Relaxed surfaces of Pd8Al4Zn3Ge (Pm-3m)

Miller indices refer to the conventional cell with roughly a = 6.1 Å. A slab's termination, or an adsorbate's site, needn't be the most stable one. Unless it was free, the lattice is the bulk crystal's, which may come from another functional.

A (110) slab (8 Al, 2 Ge, 16 Pd and 6 Zn atoms), relaxed in RPBE with the first 16 atoms held:
32
Lattice="6.2118 0 0 0 8.7849 0 0 0 20.8806" pbc="T T F"
Al 0 0 9.348
Zn 3.106 0 9.348
Pd 1.561 2.208 9.348
Pd 4.65 2.208 9.348
Al 0 4.392 9.348
Ge 3.106 4.392 9.348
Pd 1.561 6.577 9.348
Pd 4.65 6.577 9.348
Zn 0 2.196 11.544
Al 3.106 2.196 11.544
Pd 1.561 4.392 11.532
Pd 4.65 4.392 11.532
Zn 0 6.589 11.544
Al 3.106 6.589 11.544
Pd 1.561 0 11.556
Pd 4.65 0 11.556
Zn 0 2.208 7
Zn 0 6.577 7
Al 3.106 2.156 7.127
Al 3.106 6.629 7.127
Pd 1.561 0 7.249
Pd 4.651 0 7.249
Pd 1.588 4.392 7.28
Pd 4.624 4.392 7.28
Pd 1.556 2.178 13.649
Pd 4.656 2.178 13.649
Pd 1.556 6.607 13.649
Pd 4.656 6.607 13.649
Al 0 0 13.663
Al 0 4.392 13.694
Zn 3.106 4.392 13.843
Ge 3.106 0 14.032

A (110) slab (8 Al, 2 Ge, 16 Pd and 6 Zn atoms), relaxed in RPBE with the first 16 atoms held:
32
Lattice="6.2118 0 0 0 8.7849 0 0 0 20.8806" pbc="T T F"
Zn 0 2.208 5.75
Zn 0 6.577 5.75
Al 3.106 2.156 5.877
Al 3.106 6.629 5.877
Pd 1.561 0 5.999
Pd 4.651 0 5.999
Pd 1.588 4.392 6.03
Pd 4.624 4.392 6.03
Al 0 0 8.098
Zn 3.106 0 8.098
Pd 1.561 2.208 8.098
Pd 4.65 2.208 8.098
Al 0 4.392 8.098
Ge 3.106 4.392 8.098
Pd 1.561 6.577 8.098
Pd 4.65 6.577 8.098
Pd 1.569 0 10.213
Pd 4.643 0 10.213
Pd 1.594 4.392 10.221
Pd 4.618 4.392 10.221
Al 3.106 2.139 10.339
Zn 0 2.205 10.286
Zn 0 6.58 10.286
Al 3.106 6.646 10.339
Al 0 0 12.36
Pd 1.548 2.172 12.393
Pd 4.664 2.172 12.393
Al 0 4.392 12.393
Pd 1.548 6.613 12.393
Pd 4.664 6.613 12.393
Zn 3.106 4.392 12.547
Ge 3.106 0 12.78

A (110) slab (8 Al, 2 Ge, 16 Pd and 6 Zn atoms), relaxed in RPBE with the first 16 atoms held:
32
Lattice="6.2118 0 0 0 8.7849 0 0 0 20.8806" pbc="T T F"
Ge 3.106 0 5.599
Zn 3.106 4.392 5.788
Al 0 4.392 5.937
Al 0 0 5.968
Pd 1.556 2.178 5.982
Pd 4.656 2.178 5.982
Pd 1.556 6.607 5.982
Pd 4.656 6.607 5.982
Pd 1.561 0 8.074
Pd 4.65 0 8.074
Zn 0 2.196 8.086
Al 3.106 2.196 8.086
Pd 1.561 4.392 8.098
Pd 4.65 4.392 8.098
Zn 0 6.589 8.086
Al 3.106 6.589 8.086
Pd 1.551 2.206 10.218
Pd 4.661 2.206 10.218
Pd 1.551 6.579 10.218
Pd 4.661 6.579 10.218
Al 0 0 10.295
Zn 3.106 0 10.267
Al 0 4.392 10.297
Ge 3.106 4.392 10.297
Pd 1.583 4.392 12.347
Pd 4.629 4.392 12.347
Pd 1.565 0 12.368
Pd 4.646 0 12.368
Al 3.106 2.154 12.461
Al 3.106 6.63 12.461
Zn 0 2.203 12.612
Zn 0 6.582 12.612

A (110) slab with H added as an adsorbate (8 Al, 2 Ge, 1 H, 16 Pd and 6 Zn atoms), relaxed in RPBE with the first 16 atoms held:
33
Lattice="6.2118 0 0 0 8.7849 0 0 0 20.8806" pbc="T T F"
Ge 3.106 0 5.599
Zn 3.106 4.392 5.788
Al 0 4.392 5.937
Al 0 0 5.968
Pd 1.556 2.178 5.982
Pd 4.656 2.178 5.982
Pd 1.556 6.607 5.982
Pd 4.656 6.607 5.982
Pd 1.561 0 8.074
Pd 4.65 0 8.074
Zn 0 2.196 8.086
Al 3.106 2.196 8.086
Pd 1.561 4.392 8.098
Pd 4.65 4.392 8.098
Zn 0 6.589 8.086
Al 3.106 6.589 8.086
Pd 1.546 2.216 10.223
Pd 4.666 2.216 10.223
Pd 1.544 6.562 10.23
Pd 4.668 6.562 10.23
Al 0 0.008 10.305
Al 0 4.387 10.262
Zn 3.106 8.779 10.252
Ge 3.106 4.393 10.368
Pd 1.584 0.008 12.363
Pd 4.628 0.008 12.363
Pd 1.513 4.405 12.407
Pd 4.699 4.405 12.407
Al 3.106 2.168 12.459
Al 3.106 6.622 12.475
Zn 0 2.13 12.597
Zn 0 6.667 12.565
H 0 4.008 13.395

A (110) slab with H added as an adsorbate (8 Al, 2 Ge, 1 H, 16 Pd and 6 Zn atoms), relaxed in RPBE with the first 16 atoms held:
33
Lattice="6.2118 0 0 0 8.7849 0 0 0 20.8806" pbc="T T F"
Zn 0 2.208 5.75
Zn 0 6.577 5.75
Al 3.106 2.156 5.877
Al 3.106 6.629 5.877
Pd 1.561 0 5.999
Pd 4.651 0 5.999
Pd 1.588 4.392 6.03
Pd 4.624 4.392 6.03
Al 0 0 8.098
Zn 3.106 0 8.098
Pd 1.561 2.208 8.098
Pd 4.65 2.208 8.098
Al 0 4.392 8.098
Ge 3.106 4.392 8.098
Pd 1.561 6.577 8.098
Pd 4.65 6.577 8.098
Pd 1.573 0.032 10.225
Pd 4.639 0.032 10.225
Pd 1.573 4.391 10.226
Pd 4.639 4.391 10.226
Zn 0 2.217 10.282
Zn 0 6.597 10.277
Al 3.106 6.653 10.323
Al 3.106 2.163 10.391
Al 0 8.727 12.334
Al 0 4.499 12.375
Pd 1.568 6.622 12.392
Pd 4.644 6.622 12.392
Pd 1.5 2.137 12.468
Pd 4.712 2.137 12.468
Zn 3.106 4.384 12.505
Ge 3.106 0.016 12.803
H 0 2.881 13.362

A (110) slab with H added as an adsorbate (8 Al, 2 Ge, 1 H, 16 Pd and 6 Zn atoms), relaxed in RPBE with the first 16 atoms held:
33
Lattice="6.2118 0 0 0 8.7849 0 0 0 20.8806" pbc="T T F"
Zn 0 2.208 5.75
Zn 0 6.577 5.75
Al 3.106 2.156 5.877
Al 3.106 6.629 5.877
Pd 1.561 0 5.999
Pd 4.651 0 5.999
Pd 1.588 4.392 6.03
Pd 4.624 4.392 6.03
Al 0 0 8.098
Zn 3.106 0 8.098
Pd 1.561 2.208 8.098
Pd 4.65 2.208 8.098
Al 0 4.392 8.098
Ge 3.106 4.392 8.098
Pd 1.561 6.577 8.098
Pd 4.65 6.577 8.098
Pd 1.594 4.392 10.2
Pd 4.617 4.392 10.2
Pd 1.55 0 10.283
Pd 4.662 0 10.283
Al 3.106 2.135 10.302
Zn 0 2.203 10.287
Zn 0 6.582 10.287
Al 3.106 6.649 10.302
Al 0 4.392 12.339
Pd 1.58 2.235 12.355
Pd 4.632 2.235 12.355
Pd 1.58 6.55 12.355
Pd 4.632 6.55 12.355
Al 0 0 12.494
Zn 3.106 4.392 12.597
Ge 3.106 0 12.669
H 0 0 14.116

A (110) slab with CO added as an adsorbate (8 Al, 1 C, 2 Ge, 1 O, 16 Pd and 6 Zn atoms), relaxed in RPBE with the first 16 atoms held:
34
Lattice="6.2118 0 0 0 8.7849 0 0 0 20.8806" pbc="T T F"
Ge 3.106 0 5.599
Zn 3.106 4.392 5.788
Al 0 4.392 5.937
Al 0 0 5.968
Pd 1.556 2.178 5.982
Pd 4.656 2.178 5.982
Pd 1.556 6.607 5.982
Pd 4.656 6.607 5.982
Pd 1.561 0 8.074
Pd 4.65 0 8.074
Zn 0 2.196 8.086
Al 3.106 2.196 8.086
Pd 1.561 4.392 8.098
Pd 4.65 4.392 8.098
Zn 0 6.589 8.086
Al 3.106 6.589 8.086
Zn 3.095 0 10.246
Pd 4.657 2.206 10.194
Pd 4.657 6.579 10.194
Al 0.004 0 10.284
Pd 1.546 2.25 10.29
Al 0.009 4.392 10.292
Ge 3.046 4.392 10.329
Pd 1.546 6.535 10.29
Pd 4.627 4.392 12.287
Pd 1.574 0 12.365
Pd 4.648 0 12.36
Al 3.155 2.118 12.442
Al 3.155 6.667 12.442
Zn 6.18 2.152 12.544
Zn 6.18 6.633 12.544
Pd 1.615 4.392 12.641
C 1.384 4.392 14.569
O 1.287 4.392 15.719

A (110) slab with CO added as an adsorbate (8 Al, 1 C, 2 Ge, 1 O, 16 Pd and 6 Zn atoms), relaxed in RPBE with the first 16 atoms held:
34
Lattice="6.2118 0 0 0 8.7849 0 0 0 20.8806" pbc="T T F"
Zn 0 2.208 5.75
Zn 0 6.577 5.75
Al 3.106 2.156 5.877
Al 3.106 6.629 5.877
Pd 1.561 0 5.999
Pd 4.651 0 5.999
Pd 1.588 4.392 6.03
Pd 4.624 4.392 6.03
Al 0 0 8.098
Zn 3.106 0 8.098
Pd 1.561 2.208 8.098
Pd 4.65 2.208 8.098
Al 0 4.392 8.098
Ge 3.106 4.392 8.098
Pd 1.561 6.577 8.098
Pd 4.65 6.577 8.098
Pd 1.574 0.104 10.202
Pd 4.623 0.101 10.226
Pd 1.58 4.455 10.203
Pd 4.617 4.467 10.283
Zn 0 6.684 10.271
Al 3.093 6.726 10.328
Al 3.16 2.241 10.382
Zn 6.152 2.296 10.351
Al 6.202 0.188 12.331
Pd 1.585 2.328 12.364
Al 0.057 4.653 12.368
Pd 1.532 6.808 12.4
Pd 4.665 6.81 12.385
Zn 3.056 4.64 12.535
Ge 3.095 0.153 12.707
Pd 4.752 2.569 12.746
C 4.751 2.686 14.697
O 4.787 2.713 15.849

A (110) slab with CO added as an adsorbate (8 Al, 1 C, 2 Ge, 1 O, 16 Pd and 6 Zn atoms), relaxed in RPBE with the first 16 atoms held:
34
Lattice="6.2118 0 0 0 8.7849 0 0 0 20.8806" pbc="T T F"
Ge 3.106 0 5.599
Zn 3.106 4.392 5.788
Al 0 4.392 5.937
Al 0 0 5.968
Pd 1.556 2.178 5.982
Pd 4.656 2.178 5.982
Pd 1.556 6.607 5.982
Pd 4.656 6.607 5.982
Pd 1.561 0 8.074
Pd 4.65 0 8.074
Zn 0 2.196 8.086
Al 3.106 2.196 8.086
Pd 1.561 4.392 8.098
Pd 4.65 4.392 8.098
Zn 0 6.589 8.086
Al 3.106 6.589 8.086
Pd 1.546 2.162 10.233
Pd 4.665 2.162 10.233
Ge 3.106 4.392 10.241
Pd 1.546 6.622 10.233
Pd 4.666 6.622 10.233
Al 0 0 10.26
Al 0 4.392 10.283
Zn 3.106 -0.001 10.378
Pd 1.635 4.392 12.309
Pd 4.577 4.392 12.309
Pd 1.45 0 12.538
Pd 4.762 0 12.538
Al 3.106 2.14 12.465
Zn 0 2.356 12.502
Zn 0 6.429 12.503
Al 3.106 6.644 12.465
C 0 0.001 14.08
O 0 0.002 15.251
